Relaxed structures: Cmcm NaAlF4(010) on P3221 SiO2(10-10)

4 cells of NaAlF4(010) on 3 of SiO2(10-10), with [001] along [0001]; the film is strained by +3.2% and +1.4% in the plane and −1.4% along its normal. The learned potential PET-MAD placed the film on the substrate, for up to three pairs of terminations. DFT then relaxed up to 6 Å on each side of the interface, with the rest of the substrate held and the rest of the film rigid, and the same atoms of each slab alone.

The interface (24 Al, 96 F, 24 Na, 90 O and 45 Si atoms), relaxed in r2SCAN+rVV10:
279
Lattice="0 5.3827 0 -14.622 0 0 0 0 56" pbc="T T F"
O -13.638 3.945 7.421
O -8.764 3.945 7.421
O -3.89 3.945 7.421
O -11.87 0.761 7.659
O -6.996 0.761 7.659
O -2.122 0.761 7.659
Si -13.154 5.165 8.21
Si -8.28 5.165 8.21
Si -3.406 5.165 8.21
Si -10.784 1.584 8.428
Si -5.91 1.584 8.428
Si -1.036 1.584 8.428
O -14.216 1.032 8.517
O -9.342 1.032 8.517
O -4.468 1.032 8.517
O -11.064 2.802 9.372
O -6.19 2.802 9.372
O -1.316 2.802 9.372
O -12.652 4.863 9.774
O -7.778 4.863 9.774
O -2.904 4.863 9.774
Si -11.986 3.586 10.47
Si -7.112 3.586 10.47
Si -2.238 3.586 10.47
O -12.996 2.469 11.045
O -8.122 2.469 11.045
O -3.248 2.469 11.045
O -11.05 4.16 11.656
O -6.176 4.16 11.656
O -1.302 4.16 11.656
O -10.09 1.18 12.179
O -5.216 1.18 12.179
O -0.342 1.18 12.179
Si -13.493 1.802 12.424
Si -8.619 1.802 12.424
Si -3.745 1.802 12.424
Si -11.053 0 12.725
Si -6.179 0 12.725
Si -1.305 0 12.725
O -12.53 0.604 12.951
O -7.656 0.604 12.951
O -2.782 0.604 12.951
O -13.515 2.984 13.519
O -8.641 2.984 13.519
O -3.767 2.984 13.519
O -10.51 4.779 14.117
O -5.636 4.779 14.117
O -0.762 4.779 14.117
Si -14.449 3.588 14.685
Si -9.575 3.588 14.685
Si -4.701 3.588 14.685
O -10.51 2.398 15.254
O -5.636 2.398 15.254
O -0.762 2.398 15.254
O -13.515 4.193 15.852
O -8.641 4.193 15.852
O -3.767 4.193 15.852
O -12.53 1.19 16.42
O -7.656 1.19 16.42
O -2.782 1.19 16.42
Si -11.053 1.794 16.646
Si -6.179 1.794 16.646
Si -1.305 1.794 16.646
Si -13.49 0 16.946
Si -8.616 0 16.946
Si -3.742 0 16.946
O -10.093 0.604 17.172
O -5.219 0.604 17.172
O -0.345 0.604 17.172
O -11.078 2.984 17.74
O -6.204 2.984 17.74
O -1.33 2.984 17.74
O -12.947 4.779 18.338
O -8.073 4.779 18.338
O -3.199 4.779 18.338
Si -12.012 3.588 18.906
Si -7.138 3.588 18.906
Si -2.264 3.588 18.906
O -12.947 2.398 19.475
O -8.073 2.398 19.475
O -3.199 2.398 19.475
O -11.078 4.193 20.073
O -6.204 4.193 20.073
O -1.33 4.193 20.073
O -10.093 1.19 20.641
O -5.219 1.19 20.641
O -0.345 1.19 20.641
Si -13.49 1.794 20.867
Si -8.616 1.794 20.867
Si -3.742 1.794 20.867
Si -11.053 0 21.167
Si -6.179 0 21.167
Si -1.305 0 21.167
O -12.53 0.604 21.393
O -7.656 0.604 21.393
O -2.782 0.604 21.393
O -13.515 2.984 21.961
O -8.641 2.984 21.961
O -3.767 2.984 21.961
O -10.492 4.798 22.559
O -5.634 4.765 22.556
O -0.77 4.778 22.558
Si -14.496 3.548 23.096
Si -9.576 3.592 23.119
Si -4.671 3.61 23.163
O -0.815 2.315 23.532
O -10.535 2.422 23.673
O -5.592 2.467 23.86
O -13.591 4.091 24.314
O -8.628 4.163 24.294
O -3.769 4.253 24.329
O -12.597 1.115 24.623
O -7.614 1.131 24.765
O -2.825 1.216 24.782
Si -11.158 1.748 24.991
Si -1.338 1.809 24.973
Si -6.191 1.785 25.186
Si -13.563 0.005 25.278
Si -8.665 0.043 25.311
O -10.204 0.513 25.45
Si -3.706 0.046 25.453
O -0.414 0.594 25.511
O -5.22 0.602 25.75
O -1.305 3.113 25.927
O -11.368 2.862 26.144
O -6.466 2.833 26.422
O -12.951 4.86 26.698
O -8.168 4.821 26.756
O -3.101 4.76 26.804
O -9.009 2.208 27.061
Si -7.888 3.24 27.116
Si -12.583 3.315 27.099
Si -2.358 3.329 27.142
O -13.718 2.341 27.406
O -3.216 2.106 27.473
Na -6.216 0.167 28.186
Na -9.889 0.601 28.207
Na -13.845 0.498 28.496
F -1.421 3.808 28.513
F -11.832 3.729 28.618
F -7.6 3.601 28.766
Na -3.137 0.429 28.874
F -11.804 1.251 29.179
F -1.055 1.278 29.238
F -4.77 4.08 29.177
F -5.025 1.507 29.252
F -7.975 1.204 29.359
F -9.99 2.771 30.099
Al -11.858 2.639 30.228
F -13.747 2.78 30.2
Al -1.006 2.65 30.271
Al -4.688 2.782 30.345
Al -8.159 2.6 30.388
F -2.805 2.71 30.35
F -6.457 2.775 30.86
F -11.864 4.11 31.316
F -0.944 4.173 31.288
F -8.366 4.173 31.353
F -4.483 1.391 31.603
F -11.873 1.467 31.603
F -4.488 4.076 31.593
F -8.488 1.469 31.707
F -0.874 1.497 31.651
F -6.447 0.015 32.628
F -13.718 5.33 32.642
F -10.107 5.309 32.744
F -2.721 5.381 32.717
Al -4.586 0.017 32.773
Al -0.934 0.009 32.76
Al -11.897 5.378 32.759
Al -8.266 5.376 32.765
F -11.903 1.247 34.023
F -8.248 1.247 34.023
F -4.593 1.247 34.023
F -0.937 1.247 34.023
F -11.904 4.111 34.022
F -8.248 4.111 34.022
F -4.593 4.111 34.022
F -0.937 4.111 34.022
Na -13.731 2.679 34.339
Na -10.075 2.679 34.339
Na -6.42 2.679 34.339
Na -2.764 2.679 34.339
Na -11.903 5.371 35.987
Na -8.248 5.371 35.987
Na -4.592 5.371 35.987
Na -0.937 5.371 35.987
F -13.731 1.419 36.304
F -10.076 1.419 36.304
F -6.42 1.419 36.304
F -2.765 1.419 36.304
F -13.731 3.938 36.303
F -10.076 3.938 36.303
F -6.42 3.938 36.303
F -2.765 3.938 36.303
Al -13.731 2.679 37.558
F -11.903 2.68 37.637
Al -10.076 2.679 37.558
F -8.248 2.68 37.637
Al -6.42 2.679 37.558
F -4.592 2.68 37.637
Al -2.764 2.679 37.558
F -0.937 2.68 37.637
F -13.731 1.334 38.803
F -10.075 1.334 38.803
F -6.42 1.334 38.803
F -2.764 1.334 38.803
F -13.732 4.026 38.802
F -10.076 4.026 38.802
F -6.421 4.026 38.802
F -2.765 4.026 38.802
Al -13.731 5.371 40.048
F -11.903 5.369 39.971
Al -10.076 5.371 40.048
F -8.248 5.369 39.971
Al -6.42 5.371 40.048
F -4.592 5.369 39.971
Al -2.765 5.371 40.048
F -0.937 5.369 39.971
F -13.731 1.247 41.304
F -10.076 1.247 41.304
F -6.42 1.247 41.304
F -2.765 1.247 41.304
F -13.731 4.111 41.302
F -10.076 4.111 41.302
F -6.42 4.111 41.302
F -2.765 4.111 41.302
Na -11.903 2.679 41.62
Na -8.248 2.679 41.62
Na -4.592 2.679 41.62
Na -0.937 2.679 41.62
Na -13.731 5.371 43.268
Na -10.075 5.371 43.268
Na -6.42 5.371 43.268
Na -2.764 5.371 43.268
F -11.904 1.419 43.585
F -8.248 1.419 43.585
F -4.593 1.419 43.585
F -0.937 1.419 43.585
F -11.903 3.938 43.584
F -8.248 3.938 43.584
F -4.593 3.938 43.584
F -0.937 3.938 43.584
Al -11.903 2.679 44.838
Al -8.247 2.679 44.838
Al -4.592 2.679 44.838
Al -0.936 2.679 44.838
F -13.731 2.678 44.919
F -10.076 2.678 44.919
F -6.42 2.678 44.919
F -2.764 2.678 44.919
F -11.904 1.33 46.086
F -8.249 1.33 46.086
F -4.593 1.33 46.086
F -0.938 1.33 46.086
F -11.904 4.023 46.09
F -8.249 4.023 46.09
F -4.593 4.023 46.09
F -0.938 4.023 46.09
F -13.732 5.368 47.267
F -10.076 5.368 47.267
F -6.421 5.368 47.267
F -2.765 5.368 47.267
Al -11.904 5.371 47.377
Al -8.248 5.371 47.377
Al -4.593 5.371 47.377
Al -0.937 5.371 47.377
Na -13.734 2.683 48.528
Na -10.079 2.683 48.528
Na -6.423 2.683 48.528
Na -2.768 2.683 48.528
F -11.905 1.289 48.564
F -8.249 1.289 48.564
F -4.594 1.289 48.564
F -0.938 1.289 48.564
F -11.906 4.077 48.57
F -8.25 4.077 48.57
F -4.595 4.077 48.57
F -0.939 4.077 48.57

The strained slab of Cmcm NaAlF4(010) alone (24 Al, 96 F and 24 Na atoms), relaxed in r2SCAN+rVV10:
144
Lattice="0 5.3827 0 -14.622 0 0 0 0 33.6" pbc="T T F"
F -12.647 1.742 7.038
F -8.991 1.742 7.037
F -5.336 1.742 7.038
F -1.68 1.742 7.038
F -12.647 4.53 7.033
F -8.992 4.531 7.033
F -5.337 4.53 7.033
F -1.681 4.531 7.033
Na -14.476 3.137 7.075
Na -10.821 3.136 7.075
Na -7.165 3.136 7.075
Na -3.51 3.136 7.076
Al -12.646 0.442 8.226
Al -8.99 0.442 8.226
Al -5.335 0.443 8.226
Al -1.679 0.442 8.226
F -14.474 0.44 8.337
F -10.818 0.44 8.336
F -7.163 0.44 8.337
F -3.507 0.44 8.338
F -12.648 1.785 9.516
F -8.992 1.785 9.516
F -5.335 1.785 9.517
F -1.68 1.785 9.516
F -12.645 4.477 9.513
F -8.99 4.477 9.513
F -5.335 4.478 9.514
F -1.679 4.478 9.513
F -14.473 3.132 10.685
F -10.817 3.133 10.685
F -7.162 3.132 10.685
F -3.506 3.132 10.685
Al -12.644 3.133 10.765
Al -8.989 3.133 10.765
Al -5.333 3.133 10.765
Al -1.678 3.133 10.765
F -12.645 1.873 12.019
F -8.99 1.873 12.019
F -5.334 1.873 12.019
F -1.679 1.873 12.019
F -12.645 4.392 12.02
F -8.99 4.392 12.02
F -5.334 4.392 12.02
F -1.679 4.392 12.02
Na -14.473 0.442 12.336
Na -10.817 0.442 12.336
Na -7.162 0.442 12.336
Na -3.506 0.442 12.336
Na -12.645 3.133 13.984
Na -8.989 3.133 13.984
Na -5.334 3.133 13.984
Na -1.678 3.133 13.984
F -14.473 1.701 14.3
F -10.818 1.701 14.3
F -7.162 1.701 14.3
F -3.507 1.701 14.3
F -14.473 4.564 14.301
F -10.818 4.564 14.301
F -7.162 4.564 14.301
F -3.507 4.564 14.301
Al -14.473 0.441 15.555
F -12.645 0.443 15.634
Al -10.817 0.441 15.555
F -8.989 0.443 15.634
Al -7.162 0.441 15.555
F -5.334 0.443 15.634
Al -3.506 0.441 15.555
F -1.678 0.443 15.634
F -14.473 1.788 16.799
F -10.818 1.788 16.799
F -7.162 1.788 16.799
F -3.507 1.788 16.799
F -14.473 4.479 16.8
F -10.817 4.479 16.8
F -7.162 4.479 16.8
F -3.506 4.479 16.8
Al -14.473 3.133 18.045
F -12.645 3.131 17.968
Al -10.817 3.133 18.045
F -8.989 3.131 17.968
Al -7.162 3.133 18.045
F -5.334 3.131 17.968
Al -3.506 3.133 18.045
F -1.678 3.131 17.968
F -14.473 1.873 19.299
F -10.818 1.873 19.299
F -7.162 1.873 19.299
F -3.507 1.873 19.299
F -14.473 4.392 19.301
F -10.817 4.392 19.301
F -7.162 4.392 19.301
F -3.506 4.392 19.301
Na -12.645 0.442 19.616
Na -8.989 0.442 19.616
Na -5.334 0.442 19.616
Na -1.678 0.442 19.616
Na -14.473 3.133 21.265
Na -10.817 3.133 21.265
Na -7.162 3.133 21.265
Na -3.506 3.133 21.265
F -12.645 1.701 21.581
F -8.99 1.701 21.581
F -5.334 1.701 21.581
F -1.679 1.701 21.581
F -12.645 4.564 21.582
F -8.99 4.564 21.582
F -5.334 4.564 21.582
F -1.679 4.564 21.582
Al -12.644 0.441 22.835
Al -8.989 0.441 22.835
Al -5.333 0.441 22.835
Al -1.678 0.441 22.835
F -14.473 0.44 22.916
F -10.817 0.44 22.916
F -7.162 0.44 22.916
F -3.506 0.44 22.916
F -12.646 1.785 24.087
F -8.99 1.785 24.087
F -5.335 1.785 24.087
F -1.679 1.785 24.087
F -12.646 4.476 24.083
F -8.991 4.476 24.083
F -5.335 4.476 24.083
F -1.68 4.476 24.083
F -14.474 3.13 25.264
F -10.818 3.13 25.264
F -7.163 3.13 25.264
F -3.507 3.13 25.264
Al -12.646 3.133 25.374
Al -8.99 3.133 25.374
Al -5.335 3.133 25.374
Al -1.679 3.133 25.374
Na -14.476 0.445 26.525
Na -10.82 0.445 26.525
Na -7.165 0.445 26.525
Na -3.509 0.445 26.525
F -12.647 1.839 26.567
F -8.992 1.839 26.567
F -5.336 1.839 26.567
F -1.681 1.839 26.567
F -12.646 4.434 26.561
F -8.991 4.434 26.561
F -5.335 4.434 26.561
F -1.68 4.434 26.561

The interface (24 Al, 96 F, 24 Na, 90 O and 45 Si atoms), relaxed in r2SCAN+rVV10:
279
Lattice="0 5.3827 0 -14.622 0 0 0 0 57.6" pbc="T T F"
O -10.149 4.505 7.154
O -5.275 4.505 7.154
O -0.401 4.505 7.154
Si -9.779 3.753 8.406
Si -4.905 3.753 8.406
Si -0.031 3.753 8.406
O -10.487 2.419 8.948
O -5.613 2.419 8.948
O -0.739 2.419 8.948
O -13.547 4.196 9.502
O -8.673 4.196 9.502
O -3.799 4.196 9.502
O -12.494 1.178 10.092
O -7.62 1.178 10.092
O -2.746 1.178 10.092
Si -11.027 1.794 10.337
Si -6.153 1.794 10.337
Si -1.279 1.794 10.337
Si -13.462 5.38 10.613
Si -8.588 5.38 10.613
Si -3.714 5.38 10.613
O -10.067 0.599 10.844
O -5.193 0.599 10.844
O -0.319 0.599 10.844
O -11.06 2.972 11.44
O -6.186 2.972 11.44
O -1.312 2.972 11.44
O -12.926 4.76 11.997
O -8.052 4.76 11.997
O -3.178 4.76 11.997
Si -12.003 3.579 12.6
Si -7.129 3.579 12.6
Si -2.255 3.579 12.6
O -12.946 2.396 13.164
O -8.072 2.396 13.164
O -3.198 2.396 13.164
O -11.078 4.193 13.765
O -6.204 4.193 13.765
O -1.33 4.193 13.765
O -10.093 1.19 14.333
O -5.219 1.19 14.333
O -0.345 1.19 14.333
Si -13.49 1.794 14.559
Si -8.616 1.794 14.559
Si -3.742 1.794 14.559
Si -11.053 0 14.859
Si -6.179 0 14.859
Si -1.305 0 14.859
O -12.53 0.604 15.085
O -7.656 0.604 15.085
O -2.782 0.604 15.085
O -13.515 2.984 15.653
O -8.641 2.984 15.653
O -3.767 2.984 15.653
O -10.51 4.779 16.251
O -5.636 4.779 16.251
O -0.762 4.779 16.251
Si -14.449 3.588 16.82
Si -9.575 3.588 16.82
Si -4.701 3.588 16.82
O -10.51 2.398 17.388
O -5.636 2.398 17.388
O -0.762 2.398 17.388
O -13.515 4.193 17.986
O -8.641 4.193 17.986
O -3.767 4.193 17.986
O -12.53 1.19 18.554
O -7.656 1.19 18.554
O -2.782 1.19 18.554
Si -11.053 1.794 18.78
Si -6.179 1.794 18.78
Si -1.305 1.794 18.78
Si -13.49 0 19.08
Si -8.616 0 19.08
Si -3.742 0 19.08
O -10.093 0.604 19.306
O -5.219 0.604 19.306
O -0.345 0.604 19.306
O -11.078 2.984 19.874
O -6.204 2.984 19.874
O -1.33 2.984 19.874
O -12.947 4.779 20.472
O -8.073 4.779 20.472
O -3.199 4.779 20.472
Si -12.012 3.588 21.041
Si -7.138 3.588 21.041
Si -2.264 3.588 21.041
O -12.947 2.398 21.609
O -8.073 2.398 21.609
O -3.199 2.398 21.609
O -11.078 4.193 22.207
O -6.204 4.193 22.207
O -1.33 4.193 22.207
O -10.093 1.19 22.775
O -5.219 1.19 22.775
O -0.345 1.19 22.775
Si -13.49 1.794 23.001
Si -8.616 1.794 23.001
Si -3.742 1.794 23.001
Si -6.176 0.006 23.294
Si -1.302 0.003 23.299
Si -11.06 5.381 23.298
O -12.529 0.601 23.522
O -7.661 0.603 23.534
O -2.785 0.598 23.516
O -8.692 2.946 24.132
O -13.513 2.959 24.123
O -3.804 2.959 24.133
O -10.544 4.729 24.688
O -5.641 4.784 24.675
O -0.712 4.787 24.66
Si -14.526 3.531 25.256
Si -9.72 3.472 25.257
Si -4.81 3.536 25.267
O -5.815 2.364 25.74
O -0.908 2.369 25.723
O -10.588 2.263 25.857
O -13.657 4.035 26.521
O -8.778 4.055 26.473
O -4.031 4.068 26.578
O -2.133 0.415 26.876
O -6.899 0.458 27.097
Si -8.373 0.008 27.17
O -11.853 0.396 27.231
Si -1.182 1.699 27.196
Si -5.963 1.839 27.29
Si -10.904 1.706 27.388
Si -3.512 5.293 27.477
O -14.346 1.027 27.637
Si -13.303 5.197 27.56
O -4.524 1.15 27.667
O -9.431 0.96 27.796
O -1.665 2.644 28.342
O -6.484 2.87 28.322
O -11.307 2.784 28.42
F -13.362 4.542 29.03
F -3.332 4.778 28.974
Na -3.777 2.631 29.429
Na -14.344 2.413 29.531
Na -10.385 3.127 30.305
Na -6.966 3.064 30.445
F -1.329 1.003 30.727
F -12.8 1.356 30.833
F -8.848 1.726 30.926
F -5.21 1.663 30.893
F -8.796 4.565 30.863
F -5.34 4.493 30.969
F -10.825 0.351 32.041
Al -8.856 0.435 32.083
Al -5.251 0.415 32.088
F -3.349 0.397 32.204
Al -12.581 0.53 32.288
Al -1.595 0.485 32.29
F -7.079 0.492 32.361
F -14.367 0.316 32.507
F -12.498 4.39 33.236
F -1.62 4.379 33.255
F -12.505 1.838 33.419
F -9.071 1.755 33.401
F -5.17 1.793 33.392
F -1.575 1.849 33.374
F -8.997 4.478 33.36
F -5.202 4.523 33.435
F -7.101 3.129 34.495
F -14.385 3.191 34.549
Al -8.915 3.148 34.604
Al -5.261 3.15 34.597
F -10.76 3.187 34.624
F -3.403 3.159 34.599
Al -1.618 3.164 34.644
Al -12.55 3.174 34.653
F -12.569 1.904 35.877
F -8.913 1.904 35.877
F -5.258 1.904 35.877
F -1.602 1.904 35.877
F -12.568 4.423 35.878
F -8.913 4.423 35.878
F -5.257 4.423 35.878
F -1.602 4.423 35.878
Na -14.396 0.472 36.194
Na -10.74 0.472 36.194
Na -7.085 0.472 36.194
Na -3.429 0.472 36.194
Na -12.568 3.163 37.843
Na -8.913 3.163 37.843
Na -5.257 3.163 37.843
Na -1.602 3.163 37.843
F -14.396 1.731 38.158
F -10.741 1.731 38.158
F -7.085 1.731 38.158
F -3.43 1.731 38.158
F -14.396 4.595 38.159
F -10.741 4.595 38.159
F -7.085 4.595 38.159
F -3.43 4.595 38.159
Al -14.396 0.472 39.413
Al -10.74 0.472 39.413
Al -7.085 0.472 39.413
Al -3.429 0.472 39.413
F -12.568 0.473 39.492
F -8.912 0.473 39.492
F -5.257 0.473 39.492
F -1.601 0.473 39.492
F -14.397 1.818 40.657
F -10.741 1.818 40.657
F -7.086 1.818 40.657
F -3.43 1.818 40.657
F -14.396 4.51 40.659
F -10.74 4.51 40.659
F -7.085 4.51 40.659
F -3.429 4.51 40.659
F -12.568 3.162 41.826
F -8.913 3.162 41.826
F -5.257 3.162 41.826
F -1.602 3.162 41.826
Al -14.396 3.164 41.903
Al -10.741 3.164 41.903
Al -7.085 3.164 41.903
Al -3.429 3.164 41.903
F -14.396 1.904 43.157
F -10.741 1.904 43.157
F -7.085 1.904 43.157
F -3.43 1.904 43.157
F -14.396 4.423 43.159
F -10.741 4.423 43.159
F -7.085 4.423 43.159
F -3.43 4.423 43.159
Na -12.568 0.472 43.474
Na -8.912 0.472 43.474
Na -5.257 0.472 43.474
Na -1.601 0.472 43.474
Na -14.396 3.163 45.123
Na -10.74 3.163 45.123
Na -7.085 3.163 45.123
Na -3.429 3.163 45.123
F -12.569 1.731 45.439
F -8.913 1.731 45.439
F -5.258 1.731 45.439
F -1.602 1.731 45.439
F -12.569 4.595 45.44
F -8.913 4.595 45.44
F -5.258 4.595 45.44
F -1.602 4.595 45.44
Al -12.568 0.472 46.693
Al -8.912 0.472 46.693
Al -5.257 0.472 46.693
Al -1.601 0.472 46.693
F -14.396 0.47 46.774
F -10.74 0.47 46.774
F -7.085 0.47 46.774
F -3.429 0.47 46.774
F -12.569 1.816 47.945
F -8.914 1.816 47.945
F -5.258 1.816 47.945
F -1.603 1.816 47.945
F -12.569 4.506 47.941
F -8.914 4.506 47.941
F -5.258 4.506 47.941
F -1.603 4.506 47.941
F -14.397 3.161 49.122
F -10.741 3.161 49.122
F -7.086 3.161 49.122
F -3.43 3.161 49.122
Al -12.569 3.164 49.232
Al -8.913 3.164 49.232
Al -5.258 3.164 49.232
Al -1.602 3.164 49.232
Na -14.399 0.476 50.383
Na -10.744 0.476 50.383
Na -7.088 0.476 50.383
Na -3.433 0.476 50.383
F -12.571 1.87 50.425
F -8.915 1.87 50.425
F -5.26 1.87 50.425
F -1.604 1.87 50.425
F -12.57 4.465 50.419
F -8.914 4.465 50.419
F -5.259 4.465 50.419
F -1.603 4.465 50.419
